Relaxed structures: amorphous Si53Mg34Y13 oxide

A learned potential made each cell by melting and quenching, and DFT then relaxed it at 0 K.

A cell of the glass, with its volume free (Mg13O62Si20Y6), relaxed in r2SCAN+rVV10:
101
Lattice="10.7826 0 0 0 10.7826 0 0 0 10.7826" pbc="T T T"
O 9.393 6.274 0.049
Si 6.284 8.126 0.019
O 1.485 4.3 0.06
O 8.993 3.037 0.221
Mg 4.484 0.248 0.358
Si 2.123 5.74 0.383
Mg 10.31 4.564 0.517
O 5.674 9.492 0.456
O 9.288 0.275 0.69
Mg 6.867 2.721 0.69
O 3.694 5.851 0.725
O 0.528 1.975 0.79
Si 9.703 1.807 0.938
O 1.572 9.012 0.935
O 2.836 1.157 1.027
O 6.351 6.799 0.967
O 5.398 1.644 1.584
O 1.259 6.363 1.629
Si 1.003 7.96 1.942
Si 1.644 1.593 2.009
Y 8.42 6.696 2.156
O 10.181 8.104 2.243
O 9.572 4.737 2.387
Mg 4.934 6.363 2.399
O 9.357 2.011 2.567
O 7.206 3.675 2.604
O 7.701 8.715 2.777
Y 9.461 10.091 2.764
O 0.926 0.411 2.917
O 1.709 2.843 3.046
Si 5.267 1.12 3.08
Si 8.802 3.521 3.099
O 4.69 4.569 3.244
O 6.081 10.552 3.216
O 4.928 8.116 3.274
O 1.746 8.267 3.374
Si 6.285 8.978 3.568
O 6.94 6.202 3.698
O 3.771 0.904 3.8
Si 5.969 3.776 3.771
Mg 2.288 10.189 3.983
O 5.846 2.202 4.138
Mg 2.547 4.296 4.161
O 8.999 3.306 4.651
Y 0.187 1.993 4.771
O 9.877 10.618 4.827
O 2.767 6.243 4.9
Si 1.791 7.56 4.896
O 6.619 4.216 5.242
O 6.415 8.857 5.164
Si 6.781 5.895 5.27
Si 3.549 1.638 5.375
Mg 4.587 7.971 5.384
O 3.62 3.242 5.501
O 0.962 3.914 5.502
O 0.309 7.481 5.455
O 2.705 8.85 5.483
O 2.047 0.929 5.576
O 7.517 0.657 5.793
O 8.188 6.235 6.032
O 5.411 6.315 5.97
Mg 7.779 2.596 6.077
Si 9.032 0.252 6.175
O 4.445 0.754 6.386
Mg 6.064 10.31 6.417
O 9.653 1.683 6.643
Mg 3.914 5.174 6.632
Mg 10.304 8.305 6.984
Si 0.742 4.22 7.065
O 4.754 8.961 7.185
O 9.203 9.88 7.316
O 9.953 4.612 7.358
O 1.585 5.601 7.401
Si 8.728 5.624 7.428
Y 2.76 10.301 7.364
O 6.45 2.505 7.928
O 1.276 8.309 7.924
O 3.539 6.901 8.014
O 1.317 3.125 8.059
O 7.489 4.853 8.081
O 4.793 4.629 8.318
Si 1.931 6.885 8.297
O 9.217 6.97 8.258
O 6.571 10.61 8.275
Si 4.39 8.22 8.546
Si 6.227 3.981 8.628
Si 6.019 1.199 8.922
O 1.533 0.309 8.965
O 4.464 1.291 9.392
O 3.423 9.193 9.363
Y 8.495 10.428 9.427
O 5.528 7.47 9.459
Y 2.181 2.163 9.746
Si 9.262 7.515 9.838
O 10.18 8.813 9.787
O 1.699 6.698 9.882
Mg 1.368 9.321 9.864
O 7.063 1.28 10.166
O 6.255 4.064 10.245
Mg 5.063 5.619 10.193
O 7.83 8.325 10.204

A cell of the glass, with its volume free (Mg13O61Si21Y4), relaxed in r2SCAN+rVV10:
99
Lattice="10.6212 0 0 0 10.6212 0 0 0 10.6212" pbc="T T T"
Si 8.705 4.071 0.015
O 2.431 5.436 0.08
O 9.632 5.371 0.074
O 7.106 4.514 0.214
Si 1.621 2.443 0.322
O 2.936 7.768 0.29
O 4.758 3.399 0.392
Y 9.278 7.6 0.63
Si 3.762 9.072 0.741
O 0.672 1.224 0.774
O 2.663 10.227 1.07
Si 0.991 10.295 1.129
O 5.406 6.261 1.175
Si 2.119 6.617 1.154
O 8.717 3.085 1.308
O 7.676 9.204 1.285
Mg 3.957 4.783 1.517
O 0.63 6.924 1.624
Y 6.521 2.822 1.794
O 2.14 3.038 1.8
O 6.069 0.69 2.092
O 4.484 8.817 2.174
Mg 6.38 7.723 2.368
Si 7.435 10.362 2.372
O 2.871 6.155 2.534
O 8.206 6.833 2.453
O 0.407 9.736 2.461
O 8.623 0.698 2.848
Mg 4.301 0.1 2.862
O 4.903 3.821 2.962
Mg 9.306 3.013 3.148
Si 1.92 2.384 3.341
O 9.823 4.94 3.546
O 2.758 1.025 3.631
Mg 0.951 6.196 3.585
Mg 3.659 7.632 3.628
Mg 10.29 0.299 3.687
O 0.365 2.159 3.676
O 6.949 9.396 3.667
Si 8.665 6.039 3.77
O 7.389 2.738 3.994
O 1.833 8.078 4.123
O 5.405 7.075 4.2
O 2.684 3.443 4.349
Si 4.285 3.609 4.413
O 7.33 5.341 4.393
O 4.668 10.139 4.696
O 9.273 7.12 4.882
O 4.936 2.243 5.115
Si 6.013 5.929 5.136
Si 6.197 9.831 5.053
Si 6.627 2.21 5.307
O 1.537 5.655 5.311
O 4.797 4.784 5.42
O 0.454 10.15 5.393
Si 1.381 8.747 5.468
O 6.937 0.623 5.613
Mg 3.335 0.664 5.622
O 6.544 8.883 6.25
O 2.722 9.294 6.252
Si 9.663 7.192 6.476
O 0.54 7.866 6.517
O 6.937 3.09 6.636
O 9.521 1.187 6.689
Si 1.02 5.135 6.686
O 6.451 6.016 6.687
Si 0.328 0.429 6.841
O 0.68 3.55 6.861
O 1.77 1.139 6.997
O 9.981 5.641 6.98
Y 9.117 3.357 7.176
Mg 8.135 10.092 7.158
O 8.672 8.067 7.353
Mg 5.546 4.37 7.48
Si 3.386 9.095 7.74
O 4.358 10.421 7.86
O 1.903 5.474 8.015
O 4.19 7.74 7.958
O 10.524 9.985 8.03
Mg 2.02 2.843 8.124
Y 6.526 7.657 8.078
O 4.06 3.274 8.3
O 6.892 9.948 8.672
O 2.186 9.163 8.806
O 5.361 5.657 9.148
Mg 3.416 6.231 9.05
Si 0.608 8.896 9.059
Si 5.477 10.515 9.106
O 8.751 3.368 9.186
O 0.126 7.389 9.267
O 5.52 1.426 9.594
Mg 0.648 5.373 9.626
Si 4.339 2.549 9.733
O 0.963 3.369 9.821
O 2.898 1.826 10.07
O 7.352 7.031 10.081
O 4.824 9.528 10.245
Si 6.278 5.882 10.498
O 0.252 9.462 10.554

A cell of the glass, with its volume free (Mg13O62Si20Y6), relaxed in r2SCAN+rVV10:
101
Lattice="10.9989 0 0 0 10.9989 0 0 0 10.9989" pbc="T T T"
O 10.037 2.891 0.248
Si 5.21 3.802 0.263
O 3.831 4.687 0.294
Si 7.749 7.752 0.264
O 1.614 3.302 0.375
O 9.357 7.772 0.438
O 0.696 8.765 0.451
Si 4.929 0.8 0.609
O 7.497 6.185 0.664
O 6.941 8.86 1.149
Si 2.463 4.455 1.218
O 1.787 5.868 1.178
O 4.055 8.003 1.156
Si 10.366 8.573 1.383
O 6.214 0.713 1.629
O 3.701 0.724 1.699
Mg 2.11 1.799 1.685
O 5.769 3.684 1.787
Si 10.029 2.487 1.855
O 9.667 9.935 1.881
Mg 7.793 10.492 1.9
O 0.312 1.569 2.22
O 8.733 1.617 2.297
O 2.809 3.537 2.526
Y 6.559 5.778 2.54
O 10.087 3.953 2.594
O 10.872 7.674 2.638
Mg 7.021 2.47 2.746
Si 3.97 7.675 2.762
O 4.536 6.191 3.122
Mg 10.503 0.085 3.187
O 2.444 7.626 3.356
Y 4.957 0.087 3.515
O 7.708 4.227 3.595
O 7.24 7.403 3.602
Si 1.004 8.21 3.658
O 4.61 8.89 3.667
O 0.842 9.791 3.834
Si 9.274 4.39 3.943
O 7.326 10.189 3.913
O 5.864 1.964 4.205
Y 4.178 3.367 4.247
O 9.646 5.864 4.464
Si 7.569 8.64 4.496
O 9.199 8.509 4.84
O 10.374 0.752 5.019
O 3.312 1.474 4.988
O 9.695 3.364 5.098
O 0.651 7.455 5.128
Si 10.007 7.171 5.34
Mg 4.529 8.807 5.648
Mg 0.733 10.402 5.706
Si 10.071 2.045 5.911
O 6.717 8.679 5.913
O 5.039 10.757 5.851
O 3.494 4.581 5.968
O 2.625 10.068 5.95
Y 7.192 0.046 6.139
Mg 2.197 6.259 6.134
Si 3.531 0.375 6.198
O 3.732 7.411 6.697
O 8.715 1.722 6.792
O 0.324 2.451 6.849
O 9.756 7.045 6.897
O 0.823 5.141 7.04
O 8.588 9.873 7.375
Si 3.75 4.133 7.532
O 0.174 10.737 7.527
O 6.007 6.308 7.629
Si 0.961 3.676 7.68
O 3.456 0.796 7.754
O 5.123 3.358 7.81
Y 7.82 7.66 7.85
O 2.478 3.257 8.032
Si 4.524 6.838 8.007
O 6.733 1.001 8.118
Mg 6.713 4.565 8.342
Si 9.796 10.423 8.304
Si 8.163 1.727 8.402
O 3.595 5.521 8.428
Mg 10.446 5.934 8.384
Mg 1.82 0.096 8.689
Mg 4.973 1.484 8.793
O 8.531 5.784 8.847
O 8.082 3.185 8.979
O 9.215 0.724 9.137
O 0.168 3.813 9.128
O 4.447 7.75 9.332
O 10.121 9.211 9.337
O 1.93 9.269 9.331
O 0.684 7.015 9.477
O 7.163 8.176 9.811
Si 0.556 8.607 9.795
O 0.985 1.317 9.953
O 6.234 4.426 10.247
Si 0.432 2.735 10.357
Mg 8.213 4.702 10.411
O 4.943 10.784 10.381
Y 2.721 7.058 10.615
Mg 5.401 8.887 10.682
O 4.828 2.249 10.77

A cell of the glass, with its volume free (Mg13O64Si21Y6), relaxed in r2SCAN+rVV10:
104
Lattice="10.8761 0 0 0 10.8761 0 0 0 10.8761" pbc="T T T"
O 5.27 6.771 0.095
O 3.624 9.06 0.24
Si 2.366 10.029 0.218
Y 9.551 8.955 0.347
O 5.569 0.535 0.423
O 0.267 1.005 0.371
O 10.491 7.001 0.728
O 7.849 1.862 0.857
Si 7.709 3.478 1.007
Si 4.671 3.596 1.474
O 1.963 7.207 1.558
O 6.307 3.821 1.687
O 9.02 3.998 1.728
O 2.159 10.743 1.737
Si 0.572 0.364 1.865
O 0.535 4.898 1.905
O 5.769 8.963 1.857
O 4.007 4.967 2.004
Si 0.578 6.516 1.986
Y 4.077 7.191 1.995
O 10.522 9.969 2.171
Mg 4.703 0.613 2.273
O 8.393 8.512 2.268
O 4.235 2.502 2.6
O 0.282 1.587 2.861
Si 6.902 8.43 2.862
O 6.546 6.823 3.129
Mg 9.878 4.701 3.274
O 10.798 6.865 3.479
Mg 9.836 8.714 3.596
Mg 3.782 4.179 3.87
O 5.586 0.562 3.998
O 8.661 2.113 3.981
O 4.041 8.077 3.979
Si 10.227 1.91 4.152
O 2.693 5.827 4.34
Si 6.881 5.79 4.347
O 6.883 9.164 4.323
O 5.784 4.587 4.389
O 8.383 5.179 4.419
O 10.865 3.419 4.591
Y 6.753 2.471 4.893
Si 3.341 7.138 5.052
Si 6.162 10.395 5.083
Mg 0.795 6.3 5.249
O 10.649 0.82 5.252
O 9.432 9.368 5.346
O 4.25 3.147 5.646
O 1.949 7.921 5.68
O 6.767 6.452 5.844
O 6.955 0.518 6.101
Si 0.697 3.472 6.12
O 1.823 2.318 6.18
O 5.156 9.568 6.154
Si 10.153 10.471 6.195
O 4.22 6.716 6.339
O 1.304 4.869 6.457
Mg 8.405 5.461 6.504
O 3.767 0.737 6.568
O 10.12 6.467 6.643
Si 3.346 2.278 6.684
O 7.195 3.716 6.839
Y 5.232 4.803 6.778
Mg 5.833 7.843 6.884
O 0.595 9.856 6.91
O 10.312 2.956 7.016
Si 1.691 8.722 7.093
Si 4.263 10.306 7.333
O 9.374 0.445 7.473
O 3.015 9.374 7.693
O 7.337 8.857 7.859
Mg 7.324 10.864 7.996
Si 10.164 1.777 8.127
Si 10.664 6.775 8.126
O 3.688 2.809 8.185
O 1.232 7.58 8.159
O 7.809 6.202 8.31
O 0.717 1.203 8.626
O 5.146 10.634 8.633
Mg 7.672 3.284 8.715
Si 8.115 7.744 8.714
O 4.963 7.795 8.714
O 9.73 8.012 8.795
O 5.184 5.175 8.957
O 10.844 5.642 9.236
O 6.722 1.676 9.269
O 9.408 2.523 9.317
Mg 3.125 4.092 9.642
Si 4.45 6.518 9.555
Mg 4.6 1.529 9.66
O 2.92 6.09 9.821
Si 1.303 1.542 10.092
Mg 6.882 5.901 10.148
O 2.671 0.596 10.217
O 1.474 3.134 10.258
O 7.688 7.775 10.306
O 7.819 10.426 10.31
O 7.807 4.256 10.438
Mg 1.471 7.324 10.383
Y 5.751 9.103 10.438
O 1.031 9.284 10.58
Si 7.056 0.927 10.698
O 4.356 3.144 10.839
Y 10.439 4.266 10.827

A cell of the glass, with its volume free (Mg13O61Si21Y4), relaxed in r2SCAN+rVV10:
99
Lattice="10.7338 0 0 0 10.7338 0 0 0 10.7338" pbc="T T T"
Si 7.539 6.419 0.269
Mg 10.491 1.02 0.534
O 2.504 6.767 0.562
O 8.289 1.759 0.821
O 6.67 5.178 0.801
Si 2.815 5.184 0.856
O 1.376 4.463 1.025
O 8.487 7.085 1.323
O 5.737 3.076 1.432
Mg 3.627 10.309 1.505
O 10.045 10.157 1.621
O 5.674 0.394 1.73
Mg 7.849 3.584 1.721
O 4.501 8.426 1.706
Y 7.772 10.39 1.787
O 0.544 1.987 1.89
O 3.465 1.549 1.963
Si 0.458 3.58 2.04
O 9.759 4.315 2.053
Si 5.055 1.821 2.177
O 3.698 5.303 2.175
Mg 9.792 6.338 2.466
Mg 5.603 4.996 2.555
O 0.439 7.846 2.629
Si 0.31 9.471 2.686
O 1.829 10.085 2.702
Y 2.713 7.392 2.905
O 6.866 8.988 3.026
Si 5.413 8.369 3.122
Mg 1.989 1.432 3.215
O 1.285 3.565 3.459
O 7.289 4.275 3.463
O 5.464 6.78 3.589
O 5.356 2.186 3.777
O 4.267 9.015 4.108
O 10.302 9.832 4.166
O 1.917 6.044 4.31
O 9.129 6.008 4.302
O 3.494 3.926 4.635
Si 1.976 4.499 4.603
Si 8.198 4.706 4.715
Si 4.294 2.541 4.947
O 3.247 1.311 4.982
O 9.204 3.522 5.29
O 0.09 1.459 5.396
Mg 6.032 6.634 5.446
Mg 3.776 10.227 5.575
Si 0.013 10.578 5.556
Y 9.331 7.597 5.74
O 7.238 8.361 5.675
O 1.085 3.982 5.873
O 7.217 5.173 5.942
O 1.556 10.017 5.857
Si 10.554 2.984 6.001
O 5.104 3.036 6.3
O 0.625 7.501 6.361
O 4.253 5.784 6.452
O 3.185 8.253 6.523
O 9.804 9.914 6.675
Si 1.615 8.635 6.755
O 5.476 10.304 6.794
Si 6.43 9.014 6.893
Si 4.629 4.325 7.209
O 5.54 7.672 7.284
O 9.131 6.206 7.449
Si 4.019 7.135 7.394
O 10.369 2.861 7.61
O 3.196 3.908 7.835
Mg 7.549 4.829 7.945
O 7.453 9.014 8.203
O 2.978 0.314 8.266
O 1.394 9.017 8.336
O 5.654 4.74 8.362
Mg 4.85 0.512 8.55
Si 9.779 6.196 8.926
O 3.423 7.091 8.86
Y 9.647 9.736 8.89
O 8.593 0.841 9.044
Si 0.252 3.386 9.019
O 0.19 5.018 9.07
Si 3.227 3.2 9.293
Si 2.038 10.288 9.276
O 7.479 3.269 9.39
O 4.505 2.241 9.465
O 1.679 2.779 9.468
O 10.4 7.553 9.499
O 8.4 5.788 9.729
Mg 1.628 7.526 9.749
Si 6.776 8.964 9.729
O 5.356 9.684 9.695
O 0.615 0.158 9.766
Si 8.442 2.135 9.94
O 9.995 2.761 10.137
Mg 5.732 3.774 10.249
O 6.414 7.443 10.265
O 3.604 4.389 10.399
Mg 4.257 8.034 10.499
O 2.718 9.462 10.518
O 8.007 9.493 10.582
